Relaxed crystal structures

Cs2AgSbI6 (Fm-3m), relaxed in r2SCAN:
{"group": "Fm-3m", "cell": {"a": 12.034}, "sites": [["Cs", "8c", 0.25, 0.25, 0.25], ["Ag", "4a", 0, 0, 0], ["Sb", "4b", 0.5, 0.5, 0.5], ["I", "24e", 0.2489, 0, 0]]}

Cs2AgSbCl6 (Fm-3m), relaxed in r2SCAN:
{"group": "Fm-3m", "cell": {"a": 10.711}, "sites": [["Cs", "8c", 0.25, 0.25, 0.25], ["Ag", "4a", 0, 0, 0], ["Sb", "4b", 0.5, 0.5, 0.5], ["Cl", "24e", 0.2522, 0, 0]]}

Cs2AgBiI6 (Fm-3m), relaxed in r2SCAN:
{"group": "Fm-3m", "cell": {"a": 12.145}, "sites": [["Cs", "8c", 0.25, 0.25, 0.25], ["Ag", "4a", 0, 0, 0], ["Bi", "4b", 0.5, 0.5, 0.5], ["I", "24e", 0.2468, 0, 0]]}

Cs2CuSbCl6 (Fm-3m), relaxed in r2SCAN:
{"group": "Fm-3m", "cell": {"a": 10.398}, "sites": [["Cs", "8c", 0.25, 0.25, 0.25], ["Cu", "4a", 0, 0, 0], ["Sb", "4b", 0.5, 0.5, 0.5], ["Cl", "24e", 0.2422, 0, 0]]}

Cs2AgAsI6 (Fm-3m), relaxed in r2SCAN:
{"group": "Fm-3m", "cell": {"a": 11.762}, "sites": [["Cs", "8c", 0.25, 0.25, 0.25], ["Ag", "4a", 0, 0, 0], ["As", "4b", 0.5, 0.5, 0.5], ["I", "24e", 0.2545, 0, 0]]}

Cs2BiAuBr6 (Fm-3m), relaxed in r2SCAN:
{"group": "Fm-3m", "cell": {"a": 11.32}, "sites": [["Cs", "8c", 0.25, 0.25, 0.25], ["Bi", "4a", 0, 0, 0], ["Au", "4b", 0.5, 0.5, 0.5], ["Br", "24e", 0.2531, 0, 0]]}

Cs2AgBiI6 (I4/m), relaxed in r2SCAN:
{"group": "I4/m", "cell": {"a": 8.405, "c": 12.555}, "sites": [["Cs", "4d", 0, 0.5, 0.25], ["Ag", "2a", 0, 0, 0], ["Bi", "2b", 0, 0, 0.5], ["I", "4e", 0, 0, 0.2531], ["I", "8h", 0.1959, 0.2934, 0]]}

Cs2BiCuI6 (R3m), relaxed in r2SCAN:
{"group": "R3m", "cell": {"a": 8.542, "c": 21.801}, "sites": [["Cs", "3a", 0, 0, 0.25], ["Cs", "3a", 0, 0, 0.7408], ["Cu", "3a", 0, 0, 0.0726], ["Bi", "3a", 0, 0, 0.5022], ["I", "9b", 0.1693, -0.1693, 0.0695], ["I", "9b", -0.1645, 0.1645, -0.0919]]}

Cs2BiCuBr6 (Fm-3m), no spin, relaxed in r2SCAN:
{"group": "Fm-3m", "cell": {"a": 11.052}, "sites": [["Cs", "8c", 0.25, 0.25, 0.25], ["Bi", "4a", 0, 0, 0], ["Cu", "4b", 0.5, 0.5, 0.5], ["Br", "24e", 0.2602, 0, 0]]}

Cs2AgSbI6 (Fm-3m), no spin, relaxed in r2SCAN:
{"group": "Fm-3m", "cell": {"a": 12.034}, "sites": [["Cs", "8c", 0.25, 0.25, 0.25], ["Ag", "4a", 0, 0, 0], ["Sb", "4b", 0.5, 0.5, 0.5], ["I", "24e", 0.2489, 0, 0]]}

Cs2BiCuBr6 (Fm-3m), relaxed in r2SCAN:
{"group": "Fm-3m", "cell": {"a": 11.056}, "sites": [["Cs", "8c", 0.25, 0.25, 0.25], ["Cu", "4a", 0, 0, 0], ["Bi", "4b", 0.5, 0.5, 0.5], ["Br", "24e", 0.2399, 0, 0]]}
